Relaxed structures from a DFT study of the etch step *Al + *Cl → AlCl(g) (the Al is an adatom, and takes Cl from the terrace) on Al(111) with 0.9 Cl per nm² on its terrace

They can include metastable forms and reference structures, such as a clean host or a free molecule. Learned potentials proposed many of the starting structures, and made any amorphous part.

A slab (Al65Cl), relaxed in r2SCAN+rVV10 with the first 32 atoms held:
66
Lattice="11.281 0 0 -5.6405 9.7696 0 0 0 22.5" pbc="T T F"
Al 0 1.628 6
Al 2.82 1.628 6
Al 5.641 1.628 6
Al 8.461 1.628 6
Al -1.41 4.071 6
Al 1.41 4.071 6
Al 4.23 4.071 6
Al 7.051 4.071 6
Al -2.82 6.513 6
Al 0 6.513 6
Al 2.82 6.513 6
Al 5.641 6.513 6
Al -4.23 8.956 6
Al -1.41 8.956 6
Al 1.41 8.956 6
Al 4.23 8.956 6
Al 1.41 0.814 8.303
Al 4.23 0.814 8.303
Al 7.051 0.814 8.303
Al 9.871 0.814 8.303
Al 0 3.257 8.303
Al 2.82 3.257 8.303
Al 5.64 3.257 8.303
Al 8.461 3.257 8.303
Al -1.41 5.699 8.303
Al 1.41 5.699 8.303
Al 4.23 5.699 8.303
Al 7.051 5.699 8.303
Al -2.82 8.141 8.303
Al 0 8.141 8.303
Al 2.82 8.141 8.303
Al 5.641 8.141 8.303
Al 5.637 0.001 10.553
Al 8.466 0.028 10.597
Al 1.404 2.436 10.581
Al 4.231 2.446 10.567
Al 7.077 2.43 10.59
Al 9.851 2.419 10.603
Al -2.827 4.898 10.572
Al 0.002 4.883 10.579
Al 2.824 4.89 10.582
Al 5.638 4.888 10.576
Al -1.421 7.328 10.58
Al 1.421 7.327 10.578
Al 4.232 7.328 10.58
Al 7.047 7.331 10.583
Al -5.636 9.763 10.572
Al -2.825 9.768 10.576
Al 5.63 1.628 12.845
Al -1.484 4.039 12.837
Al 1.41 8.974 12.845
Al 0.007 1.59 12.88
Al 2.83 1.612 12.877
Al 1.482 4.026 12.872
Al 4.244 4.071 12.884
Al 7.032 4.082 12.858
Al -2.845 6.534 12.91
Al 2.841 6.522 12.908
Al 5.64 6.519 12.895
Al -0.002 6.605 12.865
Al -4.226 8.949 12.896
Al 4.243 8.947 12.87
Al -1.421 8.972 12.879
Al 8.451 1.617 13.259
Al -0.02 4.889 14.878
Cl 8.376 1.584 15.449

A slab (Al65Cl), relaxed in r2SCAN+rVV10 with the first 32 atoms held:
66
Lattice="11.281 0 0 -5.6405 9.7696 0 0 0 22.5" pbc="T T F"
Al 0 1.628 6
Al 2.82 1.628 6
Al 5.641 1.628 6
Al 8.461 1.628 6
Al -1.41 4.071 6
Al 1.41 4.071 6
Al 4.23 4.071 6
Al 7.051 4.071 6
Al -2.82 6.513 6
Al 0 6.513 6
Al 2.82 6.513 6
Al 5.641 6.513 6
Al -4.23 8.956 6
Al -1.41 8.956 6
Al 1.41 8.956 6
Al 4.23 8.956 6
Al 1.41 0.814 8.303
Al 4.23 0.814 8.303
Al 7.051 0.814 8.303
Al 9.871 0.814 8.303
Al 0 3.257 8.303
Al 2.82 3.257 8.303
Al 5.64 3.257 8.303
Al 8.461 3.257 8.303
Al -1.41 5.699 8.303
Al 1.41 5.699 8.303
Al 4.23 5.699 8.303
Al 7.051 5.699 8.303
Al -2.82 8.141 8.303
Al 0 8.141 8.303
Al 2.82 8.141 8.303
Al 5.641 8.141 8.303
Al 4.221 2.403 10.549
Al 7.083 2.452 10.548
Al 0.004 0.007 10.563
Al 8.467 0.017 10.567
Al 1.434 2.446 10.602
Al -1.385 2.459 10.585
Al -2.801 4.89 10.584
Al 0.014 4.887 10.605
Al 2.821 4.881 10.588
Al 5.654 4.888 10.586
Al -1.424 7.339 10.58
Al 1.376 7.341 10.563
Al 4.233 7.328 10.583
Al 7.038 7.317 10.579
Al -0.017 9.76 10.567
Al 2.841 0.001 10.653
Al 5.752 1.629 12.778
Al 4.335 3.902 12.802
Al 2.729 6.665 12.808
Al -4.323 8.89 12.837
Al 0.039 1.649 12.9
Al 8.52 1.656 12.886
Al -1.361 4.088 12.909
Al 7.118 4.071 12.879
Al -2.874 6.514 12.899
Al -0.074 6.555 12.894
Al 1.381 9.005 12.871
Al 4.213 9.001 12.874
Al 2.802 1.561 12.998
Al 1.472 4.096 12.999
Al 5.535 6.446 13.008
Al -1.438 8.93 13.017
Al 3.363 5.181 14.834
Cl 3.636 0.402 15.036

A slab (Al65Cl), relaxed in r2SCAN+rVV10 with the first 32 atoms held:
66
Lattice="11.281 0 0 -5.6405 9.7696 0 0 0 22.5" pbc="T T F"
Al 0 1.628 6
Al 2.82 1.628 6
Al 5.641 1.628 6
Al 8.461 1.628 6
Al -1.41 4.071 6
Al 1.41 4.071 6
Al 4.23 4.071 6
Al 7.051 4.071 6
Al -2.82 6.513 6
Al 0 6.513 6
Al 2.82 6.513 6
Al 5.641 6.513 6
Al -4.23 8.956 6
Al -1.41 8.956 6
Al 1.41 8.956 6
Al 4.23 8.956 6
Al 1.41 0.814 8.303
Al 4.23 0.814 8.303
Al 7.051 0.814 8.303
Al 9.871 0.814 8.303
Al 0 3.257 8.303
Al 2.82 3.257 8.303
Al 5.64 3.257 8.303
Al 8.461 3.257 8.303
Al -1.41 5.699 8.303
Al 1.41 5.699 8.303
Al 4.23 5.699 8.303
Al 7.051 5.699 8.303
Al -2.82 8.141 8.303
Al 0 8.141 8.303
Al 2.82 8.141 8.303
Al 5.641 8.141 8.303
Al -1.411 2.452 10.549
Al 7.051 2.451 10.549
Al 1.414 2.433 10.583
Al 4.226 2.433 10.583
Al -2.82 4.908 10.583
Al -0.006 4.902 10.584
Al 2.82 4.874 10.558
Al 5.646 4.902 10.584
Al -4.226 7.339 10.604
Al -1.415 7.339 10.605
Al 1.395 7.349 10.578
Al 4.246 7.35 10.58
Al 2.822 9.742 10.645
Al -2.82 9.767 10.588
Al 0.009 9.761 10.584
Al 5.631 9.761 10.584
Al 8.461 1.701 12.809
Al 2.82 6.519 12.769
Al -0.029 1.613 12.872
Al 2.821 1.601 12.908
Al 5.67 1.612 12.874
Al 1.328 4.013 12.861
Al 4.313 4.012 12.861
Al -1.425 4.102 12.882
Al 7.066 4.102 12.882
Al -2.82 6.538 12.926
Al -0.013 6.543 12.923
Al 5.654 6.543 12.922
Al -4.24 8.964 12.922
Al -1.4 8.965 12.922
Al 1.411 8.971 13.026
Al 4.231 8.971 13.036
Al 2.821 4.88 14.864
Cl 2.847 9.041 15.065

A slab (Al65Cl), relaxed in r2SCAN+rVV10 with the first 32 atoms held:
66
Lattice="11.281 0 0 -5.6405 9.7696 0 0 0 22.5" pbc="T T F"
Al 0 1.628 6
Al 2.82 1.628 6
Al 5.641 1.628 6
Al 8.461 1.628 6
Al -1.41 4.071 6
Al 1.41 4.071 6
Al 4.23 4.071 6
Al 7.051 4.071 6
Al -2.82 6.513 6
Al 0 6.513 6
Al 2.82 6.513 6
Al 5.641 6.513 6
Al -4.23 8.956 6
Al -1.41 8.956 6
Al 1.41 8.956 6
Al 4.23 8.956 6
Al 1.41 0.814 8.303
Al 4.23 0.814 8.303
Al 7.051 0.814 8.303
Al 9.871 0.814 8.303
Al 0 3.257 8.303
Al 2.82 3.257 8.303
Al 5.64 3.257 8.303
Al 8.461 3.257 8.303
Al -1.41 5.699 8.303
Al 1.41 5.699 8.303
Al 4.23 5.699 8.303
Al 7.051 5.699 8.303
Al -2.82 8.141 8.303
Al 0 8.141 8.303
Al 2.82 8.141 8.303
Al 5.641 8.141 8.303
Al 5.635 0.001 10.554
Al 8.464 0.028 10.597
Al 1.405 2.436 10.58
Al 4.23 2.445 10.566
Al 7.075 2.43 10.588
Al 9.849 2.417 10.602
Al -2.828 4.899 10.572
Al 0.002 4.882 10.578
Al 2.824 4.891 10.581
Al 5.638 4.888 10.575
Al -4.233 7.331 10.584
Al -1.421 7.328 10.581
Al 1.42 7.327 10.578
Al 4.233 7.33 10.578
Al -5.636 9.763 10.572
Al -2.825 9.767 10.577
Al 5.63 1.626 12.844
Al -1.485 4.037 12.836
Al 1.408 8.975 12.848
Al 0.007 1.593 12.878
Al 2.831 1.613 12.879
Al 1.48 4.029 12.871
Al 4.242 4.072 12.883
Al 7.032 4.081 12.857
Al -2.842 6.534 12.914
Al 2.842 6.524 12.905
Al 5.642 6.519 12.893
Al -0.002 6.605 12.864
Al -4.229 8.95 12.904
Al 4.243 8.948 12.866
Al -1.423 8.973 12.877
Al 8.45 1.616 13.265
Al -0.03 4.89 14.877
Cl 8.45 1.592 15.455

A molecule (AlCl), relaxed in r2SCAN+rVV10:
2
AlCl
Al 0.857 0.482 -0.424
Cl -0.857 -0.482 0.424

A slab (Al65Cl), relaxed in r2SCAN+rVV10 with the first 32 atoms held:
66
Lattice="11.281 0 0 -5.6405 9.7696 0 0 0 22.5" pbc="T T F"
Al 0 1.628 6
Al 2.82 1.628 6
Al 5.641 1.628 6
Al 8.461 1.628 6
Al -1.41 4.071 6
Al 1.41 4.071 6
Al 4.23 4.071 6
Al 7.051 4.071 6
Al -2.82 6.513 6
Al 0 6.513 6
Al 2.82 6.513 6
Al 5.641 6.513 6
Al -4.23 8.956 6
Al -1.41 8.956 6
Al 1.41 8.956 6
Al 4.23 8.956 6
Al 1.41 0.814 8.303
Al 4.23 0.814 8.303
Al 7.051 0.814 8.303
Al 9.871 0.814 8.303
Al 0 3.257 8.303
Al 2.82 3.257 8.303
Al 5.64 3.257 8.303
Al 8.461 3.257 8.303
Al -1.41 5.699 8.303
Al 1.41 5.699 8.303
Al 4.23 5.699 8.303
Al 7.051 5.699 8.303
Al -2.82 8.141 8.303
Al 0 8.141 8.303
Al 2.82 8.141 8.303
Al 5.641 8.141 8.303
Al 1.413 2.444 10.574
Al 4.236 2.443 10.589
Al 7.046 2.444 10.59
Al 9.868 2.444 10.574
Al 0 4.89 10.581
Al 2.824 4.889 10.59
Al 8.456 4.889 10.591
Al -4.229 7.323 10.589
Al -1.408 7.328 10.585
Al 1.409 7.328 10.585
Al 4.228 7.323 10.59
Al -2.816 9.767 10.581
Al 0.001 9.767 10.585
Al 2.816 9.768 10.581
Al 5.641 9.767 10.573
Al 5.641 4.885 10.67
Al 0 1.629 12.878
Al 2.811 1.613 12.889
Al 5.641 1.597 12.909
Al 8.47 1.613 12.891
Al 4.155 4.024 12.925
Al 7.126 4.025 12.929
Al -1.392 4.071 12.89
Al 1.391 4.07 12.891
Al -2.797 6.527 12.911
Al 0.001 6.516 12.9
Al 2.798 6.526 12.911
Al 5.641 6.607 12.923
Al -4.221 8.974 12.89
Al -1.407 8.953 12.9
Al 1.408 8.952 12.9
Al 4.221 8.974 12.891
Al 5.637 4.896 14.904
Cl 5.623 4.902 17.009

A slab (Al65Cl), relaxed in r2SCAN+rVV10 with the first 32 atoms held:
66
Lattice="11.281 0 0 -5.6405 9.7696 0 0 0 22.5" pbc="T T F"
Al 0 1.628 6
Al 2.82 1.628 6
Al 5.641 1.628 6
Al 8.461 1.628 6
Al -1.41 4.071 6
Al 1.41 4.071 6
Al 4.23 4.071 6
Al 7.051 4.071 6
Al -2.82 6.513 6
Al 0 6.513 6
Al 2.82 6.513 6
Al 5.641 6.513 6
Al -4.23 8.956 6
Al -1.41 8.956 6
Al 1.41 8.956 6
Al 4.23 8.956 6
Al 1.41 0.814 8.303
Al 4.23 0.814 8.303
Al 7.051 0.814 8.303
Al 9.871 0.814 8.303
Al 0 3.257 8.303
Al 2.82 3.257 8.303
Al 5.64 3.257 8.303
Al 8.461 3.257 8.303
Al -1.41 5.699 8.303
Al 1.41 5.699 8.303
Al 4.23 5.699 8.303
Al 7.051 5.699 8.303
Al -2.82 8.141 8.303
Al 0 8.141 8.303
Al 2.82 8.141 8.303
Al 5.641 8.141 8.303
Al -1.41 2.441 10.575
Al 1.411 2.444 10.579
Al 4.23 2.44 10.584
Al 7.049 2.444 10.579
Al 0.002 4.884 10.578
Al 2.829 4.889 10.626
Al 5.631 4.889 10.626
Al 8.459 4.884 10.578
Al -4.224 7.33 10.58
Al -1.41 7.331 10.581
Al 1.404 7.33 10.58
Al 4.23 7.316 10.627
Al -2.816 9.768 10.581
Al -0.004 9.768 10.581
Al 2.822 9.766 10.58
Al 5.639 9.765 10.58
Al -0.003 1.626 12.885
Al 2.807 1.609 12.893
Al 5.654 1.609 12.893
Al 8.464 1.625 12.885
Al 4.23 3.977 12.941
Al -1.41 4.065 12.884
Al 1.404 4.067 12.915
Al 7.057 4.066 12.915
Al -2.791 6.51 12.891
Al -0.029 6.511 12.891
Al 2.725 6.562 12.924
Al 5.736 6.561 12.925
Al -4.215 8.979 12.892
Al -1.41 8.957 12.896
Al 1.395 8.98 12.892
Al 4.231 8.951 12.923
Al 4.23 5.734 14.899
Cl 4.227 5.743 17.001

A slab (Al65Cl), relaxed in r2SCAN+rVV10 with the first 32 atoms held:
66
Lattice="11.281 0 0 -5.6405 9.7696 0 0 0 22.5" pbc="T T F"
Al 0 1.628 6
Al 2.82 1.628 6
Al 5.641 1.628 6
Al 8.461 1.628 6
Al -1.41 4.071 6
Al 1.41 4.071 6
Al 4.23 4.071 6
Al 7.051 4.071 6
Al -2.82 6.513 6
Al 0 6.513 6
Al 2.82 6.513 6
Al 5.641 6.513 6
Al -4.23 8.956 6
Al -1.41 8.956 6
Al 1.41 8.956 6
Al 4.23 8.956 6
Al 1.41 0.814 8.303
Al 4.23 0.814 8.303
Al 7.051 0.814 8.303
Al 9.871 0.814 8.303
Al 0 3.257 8.303
Al 2.82 3.257 8.303
Al 5.64 3.257 8.303
Al 8.461 3.257 8.303
Al -1.41 5.699 8.303
Al 1.41 5.699 8.303
Al 4.23 5.699 8.303
Al 7.051 5.699 8.303
Al -2.82 8.141 8.303
Al 0 8.141 8.303
Al 2.82 8.141 8.303
Al 5.641 8.141 8.303
Al 0 0.005 10.573
Al 2.821 0 10.582
Al 8.454 0.009 10.575
Al 1.405 2.439 10.574
Al 4.225 2.421 10.567
Al 9.863 2.447 10.58
Al 7.044 2.451 10.587
Al -0.011 4.886 10.575
Al 2.817 4.902 10.593
Al 5.641 4.885 10.609
Al 8.45 4.886 10.588
Al -4.214 7.343 10.567
Al -1.403 7.333 10.583
Al 1.427 7.317 10.592
Al 4.213 7.321 10.593
Al -0.001 9.761 10.583
Al 4.171 3.957 12.844
Al 5.709 6.621 12.843
Al -0.016 1.637 12.889
Al 2.799 1.594 12.888
Al 5.646 1.58 12.89
Al 8.443 1.649 12.897
Al -1.437 4.075 12.897
Al 1.375 4.054 12.866
Al -2.776 6.532 12.89
Al 0.023 6.504 12.886
Al -1.393 8.945 12.905
Al 1.429 8.94 12.885
Al -4.212 8.991 12.888
Al 4.227 8.994 12.866
Al 7.021 4.088 12.963
Al 2.845 6.498 13.136
Al 4.932 5.295 14.948
Cl 2.995 6.41 15.612
